Relaxed structures from a DFT study of SiH2SiH2 adsorbed on Si-terminated MnP-type RhSi(011) (axes b < a < c)

They can include metastable forms and reference structures, such as a clean host or a free molecule. Learned potentials proposed many of the starting structures, and made any amorphous part.

A slab (H4Rh48Si50), relaxed in rev-vdW-DF2 with the first 48 atoms held:
102
Lattice="13.2151 0 0 -5.5688 11.9845 0 0 0 22.5" pbc="T T F"
Si 12.645 1.027 6
Si 5.431 1.414 6
Si 7.949 4.023 6
Si 0.735 4.41 6
Si 3.253 7.019 6
Si 9.255 7.406 6
Si -1.443 10.016 6
Si 4.559 10.403 6
Rh 10.353 0.718 6.726
Rh 1.421 2.201 6.726
Rh 5.657 3.714 6.726
Rh 9.94 5.197 6.726
Rh 0.961 6.71 6.726
Rh 5.244 8.194 6.726
Rh -3.735 9.707 6.726
Rh 0.548 11.19 6.726
Rh 3.475 0.243 6.992
Rh 7.711 1.756 6.992
Rh -1.221 3.239 6.992
Rh 3.015 4.752 6.992
Rh 7.298 6.235 6.992
Rh -1.681 7.748 6.992
Rh 2.602 9.231 6.992
Rh 6.838 10.744 6.992
Si 3.701 2.543 7.718
Si 9.702 2.93 7.718
Si -0.995 5.539 7.718
Si 5.006 5.926 7.718
Si 7.524 8.535 7.718
Si 0.31 8.922 7.718
Si 2.828 11.531 7.718
Si -4.386 11.918 7.718
Si 0.161 2.173 8.795
Si 6.162 2.559 8.795
Si 8.68 5.169 8.795
Si 1.466 5.556 8.795
Si 3.984 8.165 8.795
Si -3.23 8.552 8.795
Si -0.712 11.161 8.795
Si 5.289 11.548 8.795
Rh 6.848 0.35 9.521
Rh 11.084 1.863 9.521
Rh 2.152 3.346 9.521
Rh 6.388 4.859 9.521
Rh -2.544 6.343 9.521
Rh 1.692 7.856 9.521
Rh 5.975 9.339 9.521
Rh -3.004 10.852 9.521
Rh 8.448 2.927 9.746
Rh -0.473 4.39 9.732
Rh 3.747 5.911 9.737
Rh 8.046 7.392 9.744
Rh -0.957 8.884 9.742
Rh 3.334 10.386 9.732
Rh 7.575 11.902 9.727
Rh 4.21 1.385 9.791
Si 9.131 0.707 10.48
Si 1.916 1.088 10.487
Si 4.427 3.713 10.489
Si 10.46 4.077 10.48
Si -0.247 6.687 10.47
Si 5.751 7.073 10.49
Si 8.266 9.68 10.504
Si 1.017 10.079 10.546
Si 11.742 0.81 11.65
Si 9.441 6.466 11.631
Si 2.32 6.805 11.647
Si 4.733 9.457 11.636
Si -2.337 9.826 11.56
Si 5.646 0.489 11.659
Si 0.943 3.491 11.663
Si 7.01 3.811 11.664
Rh 7.736 1.601 12.28
Rh -1.349 3.181 12.277
Rh 3.014 4.606 12.294
Rh 7.144 6.177 12.287
Rh 2.44 9.185 12.273
Rh 6.842 10.559 12.253
Rh -1.731 7.654 12.394
Rh 3.372 0.098 12.478
Rh 0.761 1.179 12.523
Rh 5.008 2.646 12.504
Rh 9.252 4.181 12.499
Rh 0.299 5.68 12.519
Rh 4.534 7.166 12.512
Rh 4.18 11.642 12.502
Rh 8.838 8.617 12.65
Rh -0.113 10.23 12.809
Si 9.973 1.964 13.035
Si -4.205 10.961 13.045
Si 2.72 2.383 13.082
Si 5.252 4.957 13.055
Si -1.98 5.343 13.051
Si 0.605 7.951 13.068
Si 6.492 8.359 13.062
Si 1.931 11.371 13.065
Si -2.659 8.548 14.425
H 8.941 8.246 14.458
Si -1.828 10.787 14.502
H -0.215 10.328 14.581
H -2.325 7.792 15.683
H -1.841 11.553 15.792

A slab (H4Rh48Si50), relaxed in rev-vdW-DF2 with the first 48 atoms held:
102
Lattice="13.2151 0 0 -5.5688 11.9845 0 0 0 22.5" pbc="T T F"
Si 12.645 1.027 6
Si 5.431 1.414 6
Si 7.949 4.023 6
Si 0.735 4.41 6
Si 3.253 7.019 6
Si 9.255 7.406 6
Si -1.443 10.016 6
Si 4.559 10.403 6
Rh 10.353 0.718 6.726
Rh 1.421 2.201 6.726
Rh 5.657 3.714 6.726
Rh 9.94 5.197 6.726
Rh 0.961 6.71 6.726
Rh 5.244 8.194 6.726
Rh -3.735 9.707 6.726
Rh 0.548 11.19 6.726
Rh 3.475 0.243 6.992
Rh 7.711 1.756 6.992
Rh -1.221 3.239 6.992
Rh 3.015 4.752 6.992
Rh 7.298 6.235 6.992
Rh -1.681 7.748 6.992
Rh 2.602 9.231 6.992
Rh 6.838 10.744 6.992
Si 3.701 2.543 7.718
Si 9.702 2.93 7.718
Si -0.995 5.539 7.718
Si 5.006 5.926 7.718
Si 7.524 8.535 7.718
Si 0.31 8.922 7.718
Si 2.828 11.531 7.718
Si -4.386 11.918 7.718
Si 0.161 2.173 8.795
Si 6.162 2.559 8.795
Si 8.68 5.169 8.795
Si 1.466 5.556 8.795
Si 3.984 8.165 8.795
Si -3.23 8.552 8.795
Si -0.712 11.161 8.795
Si 5.289 11.548 8.795
Rh 6.848 0.35 9.521
Rh 11.084 1.863 9.521
Rh 2.152 3.346 9.521
Rh 6.388 4.859 9.521
Rh -2.544 6.343 9.521
Rh 1.692 7.856 9.521
Rh 5.975 9.339 9.521
Rh -3.004 10.852 9.521
Rh 4.224 1.396 9.742
Rh 8.447 2.923 9.745
Rh -0.484 4.386 9.722
Rh 3.746 5.914 9.73
Rh 3.35 10.383 9.74
Rh 7.569 11.91 9.725
Rh 8.044 7.399 9.785
Rh -0.952 8.897 9.783
Si 8.253 9.722 10.44
Si 9.126 0.71 10.495
Si 1.932 1.08 10.485
Si 4.43 3.706 10.468
Si 10.432 4.085 10.536
Si -0.272 6.686 10.461
Si 5.737 7.081 10.47
Si 1.069 10.07 10.483
Si 0.9 3.444 11.646
Si 7.028 3.787 11.645
Si 9.482 6.375 11.575
Si -2.372 9.774 11.649
Si 5.63 0.454 11.665
Si 11.707 0.786 11.654
Si 2.319 6.794 11.664
Si 4.737 9.451 11.656
Rh -1.403 3.157 12.238
Rh 3.002 4.572 12.242
Rh 6.857 10.545 12.233
Rh 3.319 0.149 12.277
Rh 7.73 1.587 12.291
Rh 2.455 9.145 12.288
Rh 0.297 5.627 12.442
Rh 7.198 6.113 12.403
Rh -1.774 7.54 12.402
Rh 0.718 1.148 12.501
Rh 5.015 2.634 12.483
Rh 4.566 7.138 12.509
Rh -0.15 10.133 12.491
Rh 4.156 11.624 12.516
Rh 8.834 8.574 12.559
Rh 9.238 4.194 12.713
Si 2.71 2.336 13.028
Si 5.225 4.92 13.04
Si -4.147 10.915 13.049
Si 9.974 1.937 13.084
Si 0.54 7.916 13.051
Si 6.506 8.358 13.061
Si 1.844 11.328 13.053
Si -1.852 5.243 13.449
Si -3.165 7.513 14.335
H 8.848 4.095 14.431
Si 8.444 5.769 14.414
H -1.711 5.181 14.953
H -2.727 8.159 15.62
H 7.68 5.685 15.707

A slab (H4Rh48Si50), relaxed in rev-vdW-DF2 with the first 48 atoms held:
102
Lattice="13.2151 0 0 -5.5688 11.9845 0 0 0 22.5" pbc="T T F"
Si 12.645 1.027 6
Si 5.431 1.414 6
Si 7.949 4.023 6
Si 0.735 4.41 6
Si 3.253 7.019 6
Si 9.255 7.406 6
Si -1.443 10.016 6
Si 4.559 10.403 6
Rh 10.353 0.718 6.726
Rh 1.421 2.201 6.726
Rh 5.657 3.714 6.726
Rh 9.94 5.197 6.726
Rh 0.961 6.71 6.726
Rh 5.244 8.194 6.726
Rh -3.735 9.707 6.726
Rh 0.548 11.19 6.726
Rh 3.475 0.243 6.992
Rh 7.711 1.756 6.992
Rh -1.221 3.239 6.992
Rh 3.015 4.752 6.992
Rh 7.298 6.235 6.992
Rh -1.681 7.748 6.992
Rh 2.602 9.231 6.992
Rh 6.838 10.744 6.992
Si 3.701 2.543 7.718
Si 9.702 2.93 7.718
Si -0.995 5.539 7.718
Si 5.006 5.926 7.718
Si 7.524 8.535 7.718
Si 0.31 8.922 7.718
Si 2.828 11.531 7.718
Si -4.386 11.918 7.718
Si 0.161 2.173 8.795
Si 6.162 2.559 8.795
Si 8.68 5.169 8.795
Si 1.466 5.556 8.795
Si 3.984 8.165 8.795
Si -3.23 8.552 8.795
Si -0.712 11.161 8.795
Si 5.289 11.548 8.795
Rh 6.848 0.35 9.521
Rh 11.084 1.863 9.521
Rh 2.152 3.346 9.521
Rh 6.388 4.859 9.521
Rh -2.544 6.343 9.521
Rh 1.692 7.856 9.521
Rh 5.975 9.339 9.521
Rh -3.004 10.852 9.521
Rh 4.218 1.397 9.734
Rh 8.447 2.911 9.735
Rh -0.472 4.396 9.741
Rh 8.054 7.391 9.716
Rh -0.949 8.914 9.739
Rh 3.331 10.374 9.72
Rh 3.766 5.947 9.794
Rh 7.566 11.897 9.77
Si 5.784 7.079 10.431
Si 9.148 0.673 10.541
Si 1.936 1.087 10.482
Si 4.415 3.703 10.51
Si 10.445 4.082 10.48
Si -0.279 6.704 10.486
Si 8.268 9.69 10.477
Si 1.048 10.075 10.489
Si 11.691 0.821 11.649
Si 4.718 9.483 11.563
Si 5.616 0.477 11.655
Si 0.924 3.473 11.67
Si 6.994 3.766 11.656
Si 9.426 6.472 11.653
Si 2.268 6.771 11.666
Si -2.386 9.801 11.662
Rh 7.109 6.151 12.214
Rh 3.321 0.178 12.28
Rh 7.738 1.563 12.266
Rh -1.39 3.174 12.279
Rh 3.003 4.577 12.332
Rh -1.706 7.592 12.275
Rh 2.453 9.16 12.282
Rh 6.758 10.582 12.369
Rh 0.705 1.156 12.483
Rh 5.015 2.64 12.527
Rh 9.215 4.176 12.493
Rh 0.295 5.646 12.517
Rh 4.467 7.162 12.504
Rh 8.812 8.659 12.514
Rh -0.153 10.161 12.516
Rh 4.185 11.627 12.803
Si -2.011 5.357 13.042
Si 6.534 8.294 12.995
Si 9.926 2.006 13.081
Si 2.695 2.346 13.053
Si 5.24 4.952 13.075
Si 0.509 7.952 13.059
Si -4.139 10.951 13.063
Si 1.82 11.348 13.053
Si 5.531 10.358 14.449
H 4.178 11.355 14.545
Si 4.373 8.233 14.69
H 3.084 8.639 15.345
H 5.043 7.341 15.698
H 6.277 10.841 15.656

A slab (H4Rh48Si50), relaxed in rev-vdW-DF2 with the first 48 atoms held:
102
Lattice="13.2151 0 0 -5.5688 11.9845 0 0 0 22.5" pbc="T T F"
Si 12.645 1.027 6
Si 5.431 1.414 6
Si 7.949 4.023 6
Si 0.735 4.41 6
Si 3.253 7.019 6
Si 9.255 7.406 6
Si -1.443 10.016 6
Si 4.559 10.403 6
Rh 10.353 0.718 6.726
Rh 1.421 2.201 6.726
Rh 5.657 3.714 6.726
Rh 9.94 5.197 6.726
Rh 0.961 6.71 6.726
Rh 5.244 8.194 6.726
Rh -3.735 9.707 6.726
Rh 0.548 11.19 6.726
Rh 3.475 0.243 6.992
Rh 7.711 1.756 6.992
Rh -1.221 3.239 6.992
Rh 3.015 4.752 6.992
Rh 7.298 6.235 6.992
Rh -1.681 7.748 6.992
Rh 2.602 9.231 6.992
Rh 6.838 10.744 6.992
Si 3.701 2.543 7.718
Si 9.702 2.93 7.718
Si -0.995 5.539 7.718
Si 5.006 5.926 7.718
Si 7.524 8.535 7.718
Si 0.31 8.922 7.718
Si 2.828 11.531 7.718
Si -4.386 11.918 7.718
Si 0.161 2.173 8.795
Si 6.162 2.559 8.795
Si 8.68 5.169 8.795
Si 1.466 5.556 8.795
Si 3.984 8.165 8.795
Si -3.23 8.552 8.795
Si -0.712 11.161 8.795
Si 5.289 11.548 8.795
Rh 6.848 0.35 9.521
Rh 11.084 1.863 9.521
Rh 2.152 3.346 9.521
Rh 6.388 4.859 9.521
Rh -2.544 6.343 9.521
Rh 1.692 7.856 9.521
Rh 5.975 9.339 9.521
Rh -3.004 10.852 9.521
Rh -0.482 4.389 9.737
Rh 3.746 5.929 9.718
Rh 8.045 7.386 9.735
Rh -0.948 8.913 9.74
Rh 3.35 10.387 9.736
Rh 7.575 11.899 9.729
Rh 4.245 1.429 9.787
Rh 8.437 2.9 9.755
Si 4.417 3.749 10.431
Si 9.127 0.703 10.49
Si 1.935 1.069 10.505
Si 10.418 4.087 10.54
Si -0.268 6.696 10.471
Si 5.76 7.074 10.492
Si 8.255 9.691 10.48
Si 1.062 10.065 10.478
Si 11.731 0.769 11.62
Si 7.004 3.808 11.607
Si 5.624 0.398 11.655
Si 0.917 3.427 11.654
Si 9.432 6.418 11.661
Si 2.319 6.761 11.656
Si 4.751 9.428 11.659
Si -2.386 9.778 11.67
Rh 3.021 4.534 12.225
Rh 3.311 0.143 12.315
Rh -1.386 3.159 12.277
Rh 7.136 6.143 12.276
Rh -1.684 7.549 12.266
Rh 2.45 9.132 12.257
Rh 6.837 10.552 12.263
Rh 7.688 1.586 12.433
Rh 0.714 1.153 12.522
Rh 5.012 2.547 12.464
Rh 0.329 5.609 12.481
Rh 4.534 7.143 12.501
Rh 8.834 8.606 12.486
Rh -0.149 10.125 12.505
Rh 4.135 11.609 12.491
Rh 9.206 4.14 12.73
Si 0.553 7.911 13.033
Si 10.053 1.871 13.064
Si 2.704 2.334 13.085
Si 5.204 4.947 13.114
Si -1.948 5.333 13.054
Si 6.536 8.313 13.063
Si -4.152 10.909 13.054
Si 1.854 11.27 13.084
H 8.663 4.392 14.434
Si 8.11 2.848 14.539
Si 5.803 2.9 14.62
H 5.607 4.544 14.761
H 8.864 2.218 15.672
H 5.09 2.447 15.86

A slab (H4Rh48Si50), relaxed in rev-vdW-DF2 with the first 48 atoms held:
102
Lattice="13.2151 0 0 -5.5688 11.9845 0 0 0 22.5" pbc="T T F"
Si 12.645 1.027 6
Si 5.431 1.414 6
Si 7.949 4.023 6
Si 0.735 4.41 6
Si 3.253 7.019 6
Si 9.255 7.406 6
Si -1.443 10.016 6
Si 4.559 10.403 6
Rh 10.353 0.718 6.726
Rh 1.421 2.201 6.726
Rh 5.657 3.714 6.726
Rh 9.94 5.197 6.726
Rh 0.961 6.71 6.726
Rh 5.244 8.194 6.726
Rh -3.735 9.707 6.726
Rh 0.548 11.19 6.726
Rh 3.475 0.243 6.992
Rh 7.711 1.756 6.992
Rh -1.221 3.239 6.992
Rh 3.015 4.752 6.992
Rh 7.298 6.235 6.992
Rh -1.681 7.748 6.992
Rh 2.602 9.231 6.992
Rh 6.838 10.744 6.992
Si 3.701 2.543 7.718
Si 9.702 2.93 7.718
Si -0.995 5.539 7.718
Si 5.006 5.926 7.718
Si 7.524 8.535 7.718
Si 0.31 8.922 7.718
Si 2.828 11.531 7.718
Si -4.386 11.918 7.718
Si 0.161 2.173 8.795
Si 6.162 2.559 8.795
Si 8.68 5.169 8.795
Si 1.466 5.556 8.795
Si 3.984 8.165 8.795
Si -3.23 8.552 8.795
Si -0.712 11.161 8.795
Si 5.289 11.548 8.795
Rh 6.848 0.35 9.521
Rh 11.084 1.863 9.521
Rh 2.152 3.346 9.521
Rh 6.388 4.859 9.521
Rh -2.544 6.343 9.521
Rh 1.692 7.856 9.521
Rh 5.975 9.339 9.521
Rh -3.004 10.852 9.521
Rh 4.221 1.4 9.748
Rh 8.444 2.92 9.742
Rh -0.476 4.392 9.73
Rh 3.747 5.916 9.736
Rh 3.34 10.382 9.734
Rh 7.574 11.896 9.735
Rh 8.039 7.396 9.76
Rh -0.954 8.893 9.767
Si 9.124 0.705 10.487
Si 1.926 1.085 10.489
Si 4.423 3.71 10.481
Si 10.451 4.075 10.467
Si -0.251 6.691 10.473
Si 5.735 7.091 10.473
Si 8.275 9.682 10.539
Si 1.058 10.072 10.493
Si 6.998 3.782 11.649
Si 9.459 6.487 11.59
Si 4.735 9.469 11.624
Si -2.383 9.812 11.621
Si 5.62 0.47 11.665
Si 11.709 0.784 11.655
Si 0.915 3.475 11.664
Si 2.321 6.802 11.655
Rh 3.313 0.164 12.29
Rh 7.713 1.584 12.283
Rh -1.385 3.164 12.257
Rh 3.004 4.595 12.275
Rh 7.184 6.114 12.332
Rh 2.458 9.165 12.291
Rh 6.868 10.553 12.271
Rh 0.714 1.163 12.509
Rh 5.005 2.648 12.502
Rh 9.236 4.174 12.49
Rh 0.293 5.67 12.514
Rh 4.564 7.157 12.518
Rh -1.75 7.633 12.455
Rh -0.154 10.159 12.512
Rh 4.15 11.629 12.512
Rh 8.827 8.547 12.871
Si 9.943 1.955 13.042
Si 2.702 2.352 13.043
Si -1.978 5.318 13.033
Si 5.23 4.941 13.072
Si 0.581 7.953 13.055
Si 6.43 8.422 13.113
Si -4.152 10.947 13.087
Si 1.84 11.342 13.058
Si 8.227 6.687 14.378
Si -2.612 8.524 14.481
H 9.394 5.906 14.923
H -2.142 9.888 14.908
H 7.31 6.87 15.558
H -2.517 7.694 15.727
